Relaxed structures: P213 ZrOS(100) on P42/nmc ZrO2(001)

2 cells of ZrOS(100) on 5 of ZrO2(001), with [011] along [120]; the film is strained by −0.4% and −0.4% in the plane and +0.4% along its normal. The learned potential PET-MAD placed the film on the substrate, for up to three pairs of terminations. DFT then relaxed up to 6 Å on each side of the interface, with the rest of the substrate held and the rest of the film rigid, and the same atoms of each slab alone.

The interface (98 O, 28 S and 63 Zr atoms), relaxed in r2SCAN+rVV10:
189
Lattice="3.5958 7.1917 0 -7.1917 3.5958 0 0 0 51.2" pbc="T T F"
O -5.412 3.603 6.729
O -1.817 3.603 6.729
O 1.779 3.603 6.729
O -1.817 7.199 6.729
O 1.779 7.199 6.729
Zr -1.815 1.804 7.677
Zr -5.41 5.4 7.677
Zr -1.815 5.4 7.677
Zr 1.781 5.4 7.677
Zr -1.815 8.995 7.677
O -3.612 1.808 8.614
O -0.016 1.808 8.614
O -3.612 5.404 8.614
O -0.016 5.404 8.614
O -3.612 9 8.614
O -5.41 3.605 9.346
O -1.815 3.605 9.346
O 1.781 3.605 9.346
O -1.815 7.201 9.346
O 1.781 7.201 9.346
Zr -3.615 3.597 10.316
Zr -0.019 3.597 10.316
Zr -3.615 7.193 10.316
Zr -0.019 7.193 10.316
Zr 3.577 7.193 10.316
O -0.006 1.799 11.322
O -3.602 5.395 11.322
O -0.006 5.395 11.322
O -3.602 8.991 11.322
O -0.006 8.991 11.322
O -5.395 3.596 11.926
O -1.799 3.596 11.926
O 1.796 3.596 11.926
O -1.8 7.192 11.926
O 1.796 7.192 11.926
Zr -1.798 1.798 12.936
Zr -5.394 5.394 12.936
Zr -1.798 5.394 12.936
Zr 1.798 5.394 12.936
Zr -1.798 8.99 12.936
O -3.596 1.798 13.977
O 0 1.798 13.977
O -3.596 5.394 13.977
O 0 5.394 13.977
O -3.596 8.99 13.977
O -5.394 3.596 14.495
O -1.798 3.596 14.495
O 1.798 3.596 14.495
O -1.798 7.192 14.495
O 1.798 7.192 14.495
Zr 0 0 15.536
Zr -3.596 3.596 15.536
Zr 0 3.596 15.536
Zr -3.596 7.192 15.536
Zr 0 7.192 15.536
O -3.596 1.798 16.577
O 0 1.798 16.577
O -3.596 5.394 16.577
O 0 5.394 16.577
O -3.596 8.99 16.577
O -5.394 3.596 17.096
O -1.798 3.596 17.096
O 1.798 3.596 17.096
O -1.798 7.192 17.096
O 1.798 7.192 17.096
Zr -1.798 1.798 18.137
Zr -5.394 5.394 18.137
Zr -1.798 5.394 18.137
Zr 1.798 5.394 18.137
Zr -1.798 8.99 18.137
O -3.588 5.403 19.136
O -0.007 1.807 19.177
O -0.009 5.397 19.19
O -3.593 8.985 19.174
O 0.002 8.974 19.191
O 1.799 7.178 19.607
O -5.392 3.583 19.741
O -1.813 3.577 19.741
O 1.784 3.604 19.687
O -1.816 7.204 19.746
Zr -0.02 0.023 20.746
Zr 0.018 3.595 20.743
Zr 0.036 7.238 20.662
Zr -3.591 3.535 20.759
Zr -3.605 7.181 20.776
O -3.843 5.324 21.652
O 0.041 1.825 21.751
O -0.133 5.462 21.802
O -3.722 9.01 21.784
O -0.169 8.96 21.818
O 1.716 7.343 22.072
O 1.717 3.633 22.25
O -1.895 3.58 22.424
O -5.637 3.518 22.492
O -2.083 7.109 22.509
Zr -5.419 5.397 23.119
Zr 1.674 5.548 23.123
Zr -2.221 1.768 23.457
Zr -1.629 5.303 23.487
Zr -2.133 8.905 23.586
O -3.732 5.446 24.251
O -3.845 2.235 24.407
O 0.235 4.841 24.372
O -4.102 8.687 24.436
O 1.507 7.194 24.517
S 0.102 1.875 25.053
O -1.838 4.134 25.377
O -2.454 10.035 25.431
S -1.445 7.13 25.47
Zr 2.737 6.618 25.958
Zr -3.202 5.4 26.174
Zr -0.028 4.137 26.432
Zr -1.195 9.395 26.812
O 0.997 5.841 27.021
S -2.344 1.605 27.244
O -4.396 4.215 27.259
S -4.405 7.295 27.284
O 0.195 2.718 28.185
S -1.598 5.008 28.258
O -1.454 8.021 28.324
S -3.303 10.352 28.282
Zr 0.267 6.898 28.697
Zr -5.321 5.296 28.795
Zr -1.374 2.63 29.547
Zr -3.123 8.031 29.588
O -3.899 6.156 30.04
O 1.51 7.924 30.043
S -3.978 3.2 30.118
S 1.426 4.966 30.128
S 0.522 1.685 31.066
O -1.318 4.004 31.136
S -1.276 7.078 31.066
O -3.116 9.398 31.136
Zr -3.031 5.073 31.622
Zr 2.363 6.871 31.622
Zr 0.311 4.032 32.434
Zr -1.487 9.426 32.434
O -4.351 4.119 32.919
O 1.043 5.917 32.919
S -2.474 1.683 32.986
S -4.272 7.077 32.986
S -1.575 4.98 33.933
S -3.373 10.374 33.933
O 0.263 2.66 34.002
O -1.536 8.054 34.002
Zr -5.212 5.189 34.487
Zr 0.182 6.987 34.487
Zr -1.367 2.632 35.3
Zr -3.165 8.026 35.3
O -3.892 6.142 35.786
O 1.502 7.94 35.786
S -3.976 3.183 35.855
S 1.418 4.981 35.855
S 0.522 1.685 36.798
S -1.276 7.078 36.798
O -1.318 4.004 36.868
O -3.116 9.398 36.868
Zr -3.031 5.073 37.354
Zr 2.363 6.871 37.354
Zr 0.311 4.032 38.166
Zr -1.487 9.426 38.166
S -2.474 1.683 38.718
O -4.351 4.119 38.651
O 1.043 5.917 38.651
S -4.272 7.077 38.718
S -1.559 4.962 39.688
S -3.357 10.356 39.688
O 0.238 2.663 39.757
O -1.56 8.056 39.757
Zr -5.235 5.209 40.171
Zr 0.158 7.007 40.171
Zr -1.329 2.651 41.144
Zr -3.127 8.045 41.144
O -3.864 6.112 41.44
O 1.53 7.91 41.44
S -3.907 3.164 41.458
S 1.487 4.962 41.458
S 0.577 1.596 42.531
S -1.221 6.99 42.531
O -1.251 4.021 42.791
O -3.049 9.415 42.791
Zr -3.1 5.082 43.063
Zr 2.293 6.88 43.063
Zr 0.743 4.004 43.623
Zr -1.055 9.398 43.623
O -4.194 3.931 44.298
O 1.199 5.729 44.298
S -2.376 1.512 44.474
S -4.173 6.905 44.474

The strained slab of P213 ZrOS(100) alone (28 O, 28 S and 28 Zr atoms), relaxed in r2SCAN+rVV10:
84
Lattice="3.5958 7.1917 0 -7.1917 3.5958 0 0 0 33.6" pbc="T T F"
S 0.513 1.861 7.276
S -1.285 7.255 7.277
O -1.279 4.26 7.385
O -3.077 9.653 7.385
Zr -2.707 5.339 8.032
Zr 2.687 7.137 8.032
Zr 0.262 3.987 8.639
Zr -1.536 9.381 8.639
O -4.283 4.147 8.907
O 1.111 5.945 8.906
S -2.47 1.792 9.16
S -4.268 7.186 9.16
S -1.537 5.041 10.227
S -3.335 10.435 10.227
O 0.278 2.71 10.262
O -1.52 8.104 10.262
Zr -5.166 5.199 10.548
Zr 0.228 6.997 10.548
Zr -1.369 2.615 11.516
Zr -3.167 8.009 11.516
O -3.899 6.132 11.931
O 1.494 7.929 11.931
S -3.968 3.213 12.01
S 1.425 5.011 12.01
S 0.529 1.692 12.973
O -1.312 4.012 13.044
S -1.269 7.086 12.973
O -3.11 9.406 13.044
Zr -3.024 5.081 13.529
Zr 2.37 6.879 13.529
Zr 0.318 4.04 14.342
Zr -1.48 9.434 14.342
O -4.344 4.127 14.826
O 1.05 5.925 14.826
S -2.467 1.691 14.893
S -4.265 7.085 14.893
S -1.568 4.988 15.841
S -3.366 10.382 15.841
O 0.269 2.668 15.91
O -1.529 8.062 15.91
Zr -5.205 5.197 16.394
Zr 0.188 6.995 16.394
Zr -1.36 2.64 17.207
Zr -3.158 8.033 17.207
O -3.885 6.15 17.693
O 1.508 7.948 17.693
S -3.969 3.191 17.762
S 1.424 4.989 17.762
S 0.529 1.692 18.705
S -1.269 7.086 18.705
O -1.312 4.012 18.776
O -3.11 9.406 18.776
Zr -3.024 5.081 19.261
Zr 2.37 6.879 19.261
Zr 0.318 4.04 20.074
Zr -1.48 9.434 20.074
S -2.467 1.691 20.626
O -4.344 4.127 20.559
O 1.05 5.925 20.559
S -4.265 7.085 20.626
S -1.552 4.97 21.596
S -3.35 10.364 21.596
O 0.245 2.67 21.665
O -1.553 8.064 21.665
Zr -5.229 5.217 22.079
Zr 0.165 7.015 22.079
Zr -1.322 2.659 23.052
Zr -3.12 8.053 23.052
O -3.857 6.12 23.347
O 1.537 7.918 23.347
S -3.9 3.172 23.365
S 1.494 4.97 23.365
S 0.583 1.604 24.438
S -1.214 6.998 24.438
O -1.244 4.029 24.699
O -3.042 9.423 24.699
Zr -3.093 5.09 24.971
Zr 2.3 6.888 24.971
Zr 0.749 4.012 25.53
Zr -1.048 9.406 25.53
O -4.188 3.939 26.205
O 1.206 5.737 26.205
S -2.369 1.52 26.381
S -4.167 6.913 26.381

The interface (98 O, 28 S and 63 Zr atoms), relaxed in r2SCAN+rVV10:
189
Lattice="3.5958 7.1917 0 -7.1917 3.5958 0 0 0 51.84" pbc="T T F"
O -5.412 3.603 6.574
O -1.817 3.603 6.574
O 1.779 3.603 6.574
O -1.817 7.199 6.574
O 1.779 7.199 6.574
Zr -1.815 1.804 7.521
Zr -5.41 5.4 7.521
Zr -1.815 5.4 7.521
Zr 1.781 5.4 7.521
Zr -1.815 8.995 7.521
O -3.612 1.808 8.459
O -0.016 1.808 8.459
O -3.612 5.404 8.459
O -0.016 5.404 8.459
O -3.612 9 8.459
O -5.41 3.605 9.191
O -1.815 3.605 9.191
O 1.781 3.605 9.191
O -1.815 7.201 9.191
O 1.781 7.201 9.191
Zr -3.615 3.597 10.161
Zr -0.019 3.597 10.161
Zr -3.615 7.193 10.161
Zr -0.019 7.193 10.161
Zr 3.577 7.193 10.161
O -0.006 1.799 11.166
O -3.602 5.395 11.166
O -0.006 5.395 11.166
O -3.602 8.991 11.166
O -0.006 8.991 11.166
O -5.395 3.596 11.771
O -1.799 3.596 11.771
O 1.796 3.596 11.771
O -1.8 7.192 11.771
O 1.796 7.192 11.771
Zr -1.798 1.798 12.78
Zr -5.394 5.394 12.78
Zr -1.798 5.394 12.78
Zr 1.798 5.394 12.78
Zr -1.798 8.99 12.78
O -3.596 1.798 13.822
O 0 1.798 13.822
O -3.596 5.394 13.822
O 0 5.394 13.822
O -3.596 8.99 13.822
O -5.394 3.596 14.34
O -1.798 3.596 14.34
O 1.798 3.596 14.34
O -1.798 7.192 14.34
O 1.798 7.192 14.34
Zr 0 0 15.381
Zr -3.596 3.596 15.381
Zr 0 3.596 15.381
Zr -3.596 7.192 15.381
Zr 0 7.192 15.381
O -3.596 1.798 16.422
O 0 1.798 16.422
O -3.596 5.394 16.422
O 0 5.394 16.422
O -3.596 8.99 16.422
O -5.394 3.596 16.941
O -1.798 3.596 16.941
O 1.798 3.596 16.941
O -1.798 7.192 16.941
O 1.798 7.192 16.941
Zr -1.798 1.798 17.982
Zr -5.394 5.394 17.982
Zr -1.798 5.394 17.982
Zr 1.798 5.394 17.982
Zr -1.798 8.99 17.982
O -3.584 8.833 18.946
O -3.613 5.432 19.04
O -0.006 5.37 19.026
O 0.024 8.947 18.985
O -0.02 1.825 19.061
O -5.407 3.614 19.533
O -1.839 3.618 19.531
O 1.846 7.136 19.532
O 1.763 3.587 19.643
O -1.771 7.128 19.558
Zr 0.021 7.216 20.541
Zr 0.047 0.224 20.627
Zr -3.618 3.582 20.627
Zr -0.081 3.679 20.577
Zr -3.577 7.164 20.576
O -0.359 8.961 21.437
O -3.555 9.077 21.468
O 0.174 1.996 21.691
O -3.625 5.351 21.699
O 0.131 5.421 21.673
O -1.925 3.54 22.114
O 1.884 7.517 22.055
O -5.503 3.649 22.249
O -1.871 7.066 22.226
O -5.126 7.251 22.353
Zr 1.991 5.606 22.791
Zr -1.775 8.904 23.133
Zr -5.412 5.438 23.207
Zr -2.054 5.305 23.339
Zr -1.772 1.951 23.51
O -3.678 2.136 23.945
O -3.604 9.352 24.109
O 0.218 1.591 24.445
O -3.786 4.967 24.406
O -1.014 3.943 24.454
S 0.768 6.359 24.69
S -2.076 7.247 25.341
O -5.274 6.939 25.451
O -1.924 1.899 25.625
Zr -4.218 8.674 25.933
Zr -0.231 2.95 26.045
Zr -4.102 5.396 26.515
Zr 0.883 7.707 26.818
S -4.931 3.012 27.117
O 2.785 6.854 27.05
O -2.382 4.881 27.252
S 0.555 5.009 27.405
O -5.977 5.698 27.828
S -3.597 7.467 28.171
O -0.498 7.579 28.316
S -1.598 2.2 28.379
Zr -6.868 3.954 28.635
Zr -1.509 5.803 28.773
Zr 1.353 3.69 29.527
Zr -0.464 9.193 29.579
O -2.352 9.863 29.991
O -0.525 4.486 30.062
S -3.537 4.591 30.103
S 1.911 6.332 30.093
S 0.4 1.863 31.045
S -1.398 7.256 31.045
O -2.674 1.905 31.115
O -4.472 7.299 31.115
Zr -1.605 3.618 31.601
Zr -3.403 9.011 31.601
Zr -4.444 5.67 32.413
Zr 0.95 7.468 32.413
O -2.559 4.938 32.898
O 2.835 6.736 32.898
S -4.995 3.061 32.965
S 0.399 4.859 32.965
S -1.698 2.162 33.912
S -3.496 7.556 33.912
O -5.816 5.718 33.981
O -0.422 7.516 33.981
Zr -6.883 4.001 34.466
Zr -1.489 5.799 34.466
Zr 1.347 3.752 35.279
Zr -0.451 9.146 35.279
O -0.536 4.479 35.765
S -3.495 4.563 35.834
S 1.899 6.361 35.834
O -2.334 9.873 35.765
O -2.674 1.905 36.847
S 0.4 1.863 36.777
O -4.472 7.299 36.847
S -1.398 7.256 36.777
Zr -1.605 3.618 37.333
Zr -3.403 9.011 37.333
Zr -4.444 5.67 38.146
Zr 0.95 7.468 38.146
O -2.559 4.938 38.63
O 2.835 6.736 38.63
S -4.995 3.061 38.697
S 0.399 4.859 38.697
S -1.676 2.173 39.618
S -3.474 7.567 39.618
O -5.83 5.7 39.729
O -0.437 7.498 39.729
Zr -6.884 3.979 40.219
Zr -1.491 5.776 40.219
Zr 1.295 3.76 40.96
Zr -0.503 9.154 40.96
S -3.493 4.587 41.462
S 1.901 6.385 41.462
O -0.502 4.557 41.612
O -2.3 9.951 41.612
O -2.632 1.969 42.367
O -4.43 7.362 42.367
S 0.472 1.943 42.735
S -1.326 7.336 42.735
Zr -1.715 3.622 43.093
Zr -3.513 9.016 43.093
Zr -4.227 5.86 43.728
Zr 1.166 7.657 43.728
O -2.658 4.838 44.265
O 2.736 6.636 44.265
S -2.03 2.19 45.282
S -3.828 7.584 45.282

The strained slab of P213 ZrOS(100) alone (28 O, 28 S and 28 Zr atoms), relaxed in r2SCAN+rVV10:
84
Lattice="3.5958 7.1917 0 -7.1917 3.5958 0 0 0 34.56" pbc="T T F"
S -3.219 4.803 6.875
S 2.145 6.585 6.874
O -2.515 1.906 7.893
O -4.34 7.289 7.896
Zr -1.856 3.664 8.401
Zr -3.677 9.048 8.4
Zr -4.335 5.731 9.043
Zr 1.055 7.54 9.041
S -5.103 3.064 9.417
S 0.301 4.865 9.43
O -2.631 4.933 9.791
O 2.756 6.737 9.786
O -5.856 5.744 10.556
O -0.463 7.546 10.556
S -1.694 2.179 10.693
S -3.492 7.57 10.689
Zr -6.842 4.034 11.179
Zr -1.446 5.834 11.182
Zr 1.378 3.725 11.933
Zr -0.42 9.121 11.934
O -0.499 4.476 12.427
O -2.297 9.869 12.424
S -3.496 4.549 12.537
S 1.898 6.346 12.537
O -2.657 1.898 13.522
S 0.417 1.855 13.452
S -1.381 7.249 13.452
O -4.455 7.292 13.522
Zr -1.588 3.61 14.008
Zr -3.386 9.004 14.008
Zr -4.427 5.662 14.82
Zr 0.967 7.46 14.82
O -2.542 4.93 15.305
O 2.851 6.728 15.305
S -4.978 3.053 15.372
S 0.416 4.851 15.372
S -1.681 2.155 16.319
S -3.479 7.548 16.319
O -5.799 5.711 16.388
O -0.406 7.509 16.388
Zr -6.866 3.994 16.873
Zr -1.472 5.792 16.873
Zr 1.364 3.744 17.686
Zr -0.434 9.138 17.686
O -0.519 4.471 18.172
S -3.478 4.556 18.241
S 1.915 6.353 18.241
O -2.317 9.865 18.172
S 0.417 1.855 19.184
S -1.381 7.249 19.184
O -2.657 1.898 19.254
O -4.455 7.292 19.254
Zr -1.588 3.61 19.74
Zr -3.386 9.004 19.74
Zr -4.427 5.662 20.553
Zr 0.967 7.46 20.553
O -2.542 4.93 21.037
O 2.851 6.728 21.037
S -4.978 3.053 21.104
S 0.416 4.851 21.104
S -1.659 2.166 22.025
S -3.457 7.56 22.025
O -5.814 5.693 22.136
O -0.42 7.491 22.136
Zr -6.868 3.971 22.626
Zr -1.474 5.769 22.626
Zr 1.311 3.752 23.367
Zr -0.486 9.146 23.367
S -3.477 4.58 23.869
S 1.917 6.378 23.869
O -0.485 4.55 24.019
O -2.283 9.944 24.019
O -2.615 1.961 24.774
O -4.413 7.355 24.774
S 0.489 1.935 25.142
S -1.309 7.329 25.142
Zr -1.698 3.615 25.5
Zr -3.496 9.008 25.5
Zr -4.211 5.852 26.135
Zr 1.183 7.65 26.135
O -2.641 4.831 26.672
O 2.752 6.629 26.672
S -2.014 2.183 27.688
S -3.811 7.577 27.688

The interface (98 O, 28 S and 63 Zr atoms), relaxed in r2SCAN+rVV10:
189
Lattice="3.5958 7.1917 0 -7.1917 3.5958 0 0 0 51.2" pbc="T T F"
O -5.412 3.603 6.579
O -1.817 3.603 6.579
O 1.779 3.603 6.579
O -1.817 7.199 6.579
O 1.779 7.199 6.579
Zr -1.815 1.804 7.527
Zr -5.41 5.4 7.527
Zr -1.815 5.4 7.527
Zr 1.781 5.4 7.527
Zr -1.815 8.995 7.527
O -3.612 1.808 8.464
O -0.016 1.808 8.464
O -3.612 5.404 8.464
O -0.016 5.404 8.464
O -3.612 9 8.464
O -5.41 3.605 9.196
O -1.815 3.605 9.196
O 1.781 3.605 9.196
O -1.815 7.201 9.196
O 1.781 7.201 9.196
Zr -3.615 3.597 10.166
Zr -0.019 3.597 10.166
Zr -3.615 7.193 10.166
Zr -0.019 7.193 10.166
Zr 3.577 7.193 10.166
O -0.006 1.799 11.172
O -3.602 5.395 11.172
O -0.006 5.395 11.172
O -3.602 8.991 11.172
O -0.006 8.991 11.172
O -5.395 3.596 11.776
O -1.799 3.596 11.776
O 1.796 3.596 11.776
O -1.8 7.192 11.776
O 1.796 7.192 11.776
Zr -1.798 1.798 12.786
Zr -5.394 5.394 12.786
Zr -1.798 5.394 12.786
Zr 1.798 5.394 12.786
Zr -1.798 8.99 12.786
O -3.596 1.798 13.827
O 0 1.798 13.827
O -3.596 5.394 13.827
O 0 5.394 13.827
O -3.596 8.99 13.827
O -5.394 3.596 14.345
O -1.798 3.596 14.345
O 1.798 3.596 14.345
O -1.798 7.192 14.345
O 1.798 7.192 14.345
Zr 0 0 15.386
Zr -3.596 3.596 15.386
Zr 0 3.596 15.386
Zr -3.596 7.192 15.386
Zr 0 7.192 15.386
O -3.596 1.798 16.427
O 0 1.798 16.427
O -3.596 5.394 16.427
O 0 5.394 16.427
O -3.596 8.99 16.427
O -5.394 3.596 16.946
O -1.798 3.596 16.946
O 1.798 3.596 16.946
O -1.798 7.192 16.946
O 1.798 7.192 16.946
Zr -1.798 1.798 17.987
Zr -5.394 5.394 17.987
Zr -1.798 5.394 17.987
Zr 1.798 5.394 17.987
Zr -1.798 8.99 17.987
O -0.01 8.881 18.939
O 0.012 1.878 19.007
O 0.004 5.332 18.998
O -3.606 5.367 18.997
O -3.584 9.021 19.064
O -1.845 3.582 19.541
O 1.818 7.209 19.454
O -5.381 3.627 19.649
O -1.812 7.201 19.615
O -5.304 7.225 19.799
Zr -0.062 0.037 20.542
Zr -0.061 3.543 20.536
Zr 0.045 7.354 20.562
Zr -3.603 3.817 20.659
Zr -3.501 7.405 20.756
O -3.568 1.973 21.425
O 0.218 1.773 21.566
O 0.26 5.375 21.572
O -3.223 5.583 21.623
O -3.476 9.187 21.769
O 1.789 7.328 21.978
O -1.507 3.546 22.163
O -1.439 7.361 22.305
O -4.79 3.904 22.65
Zr -1.522 5.425 22.926
O -4.833 7.259 22.969
Zr -1.228 1.671 23.244
Zr 1.734 5.584 23.187
Zr -1.095 9.178 23.352
Zr -4.772 5.501 23.936
O -2.921 2.101 24.123
O 0.005 5.379 24.225
O 0.435 1.763 24.351
O 2.414 6.987 24.404
O -2.712 5.428 24.538
O -2.184 9.526 24.912
Zr -6.987 3.6 25.899
Zr -1.207 5.266 26.202
O 0.301 4.081 26.514
S -5.023 5.178 26.514
S 0.149 7.394 26.58
S -4.021 8.871 27.357
O -0.61 1.031 27.491
S -2.384 3.41 27.461
O -2.389 6.355 27.564
Zr 0.223 2.848 28.019
Zr -1.593 8.121 28.205
Zr 1.825 7.153 28.837
Zr -3.569 5.272 28.85
O -5.269 6.434 29.265
S -5.343 3.314 29.395
S 0.044 5.157 29.407
O 0.101 8.188 29.406
S -0.829 1.818 30.369
O -2.718 4.255 30.447
O 2.67 6.05 30.41
S -2.64 7.197 30.397
Zr -3.433 2.373 30.934
Zr 1.931 4.162 30.881
Zr -6.79 3.407 31.723
Zr -1.396 5.205 31.723
O 0.316 4.134 32.209
O -1.482 9.528 32.209
S -5.033 5.413 32.278
S 0.36 7.211 32.278
S -2.339 3.313 33.221
S -4.137 8.707 33.221
O -0.46 0.88 33.292
O -2.258 6.273 33.292
Zr 0.268 2.762 33.777
Zr -1.53 8.156 33.777
Zr -3.579 5.318 34.59
Zr 1.815 7.116 34.59
S -5.335 3.312 35.142
S 0.059 5.11 35.142
O -5.295 6.387 35.075
O 0.099 8.185 35.075
S -0.841 1.815 36.089
S -2.639 7.208 36.089
O -2.717 4.25 36.158
O 2.677 6.047 36.158
Zr -3.45 2.366 36.642
Zr 1.944 4.164 36.642
Zr -6.79 3.407 37.455
Zr -1.396 5.205 37.455
O 0.316 4.134 37.941
O -1.482 9.528 37.941
S -5.033 5.413 38.011
S 0.36 7.211 38.011
O -0.46 0.88 39.024
S -2.339 3.313 38.953
O -2.258 6.273 39.024
S -4.137 8.707 38.953
Zr 0.268 2.762 39.509
Zr -1.53 8.156 39.509
Zr -3.589 5.288 40.305
Zr 1.804 7.086 40.305
S -5.347 3.296 40.827
S 0.047 5.094 40.827
O -5.277 6.386 40.779
O 0.116 8.183 40.779
S -0.827 1.834 41.902
O -2.747 4.213 41.853
O 2.647 6.011 41.853
S -2.625 7.228 41.902
Zr -3.471 2.336 42.37
Zr 1.922 4.134 42.37
Zr -1.452 5.147 43.159
Zr -3.25 10.541 43.159
O 0.289 4.221 43.64
O -1.509 9.615 43.64
S -5.084 5.435 43.703
S 0.31 7.233 43.703
Zr -0.033 2.501 44.702
S -2.397 3.182 44.703
Zr -1.831 7.895 44.702
S -4.194 8.576 44.703
O -0.352 0.639 44.8
O -2.15 6.033 44.8

The strained slab of P213 ZrOS(100) alone (28 O, 28 S and 28 Zr atoms), relaxed in r2SCAN+rVV10:
84
Lattice="3.5958 7.1917 0 -7.1917 3.5958 0 0 0 32" pbc="T T F"
Zr -6.554 3.441 6.739
O -1.513 9.428 6.79
O 0.46 3.919 6.894
S 0.515 7.363 6.918
S -4.928 5.289 6.996
Zr -0.788 5.315 7.216
S -2.282 3.473 7.945
O -0.457 0.992 8.013
O -2.269 6.507 8.043
S -4.11 8.861 7.971
Zr 0.417 2.749 8.489
Zr -1.472 8.336 8.463
Zr -3.487 5.393 9.287
Zr 1.862 7.211 9.303
S 0.076 5.21 9.734
S -5.31 3.424 9.849
O -5.189 6.483 9.805
O 0.148 8.274 9.788
S -0.786 1.903 10.824
S -2.575 7.304 10.846
O -2.676 4.336 10.894
O 2.675 6.132 10.905
Zr -3.4 2.444 11.346
Zr 2.032 4.228 11.36
Zr -6.75 3.5 12.163
Zr -1.356 5.298 12.163
O 0.355 4.227 12.649
O -1.443 9.621 12.649
S -4.994 5.506 12.718
S 0.4 7.304 12.718
O -0.421 0.973 13.732
S -2.299 3.406 13.661
O -2.219 6.366 13.732
S -4.097 8.8 13.661
Zr 0.308 2.855 14.217
Zr -1.49 8.249 14.217
Zr -3.539 5.411 15.03
Zr 1.855 7.209 15.03
O -5.255 6.48 15.514
O 0.138 8.278 15.514
S -5.295 3.405 15.582
S 0.098 5.203 15.582
S -0.801 1.908 16.529
S -2.599 7.301 16.529
O -2.677 4.343 16.598
O 2.717 6.141 16.598
Zr -3.41 2.459 17.082
Zr 1.983 4.257 17.082
Zr -6.75 3.5 17.895
Zr -1.356 5.298 17.895
O 0.355 4.227 18.381
O -1.443 9.621 18.381
S -4.994 5.506 18.45
S 0.4 7.304 18.45
S -2.299 3.406 19.393
S -4.097 8.8 19.393
O -0.421 0.973 19.464
O -2.219 6.366 19.464
Zr 0.308 2.855 19.949
Zr -1.49 8.249 19.949
Zr -3.55 5.381 20.744
Zr 1.844 7.179 20.744
O -5.238 6.479 21.219
O 0.156 8.277 21.219
S -5.307 3.389 21.267
S 0.087 5.187 21.267
S -0.787 1.928 22.342
O -2.707 4.306 22.293
O 2.687 6.104 22.293
S -2.585 7.321 22.342
Zr -3.432 2.429 22.81
Zr 1.962 4.227 22.81
Zr -6.806 3.443 23.599
Zr -1.412 5.241 23.599
O 0.328 4.315 24.08
S -5.044 5.529 24.143
S 0.35 7.327 24.143
O -1.47 9.708 24.08
Zr 0.006 2.594 25.142
S -2.357 3.275 25.143
Zr -1.792 7.988 25.142
S -4.155 8.669 25.143
O -0.313 0.732 25.24
O -2.111 6.126 25.24
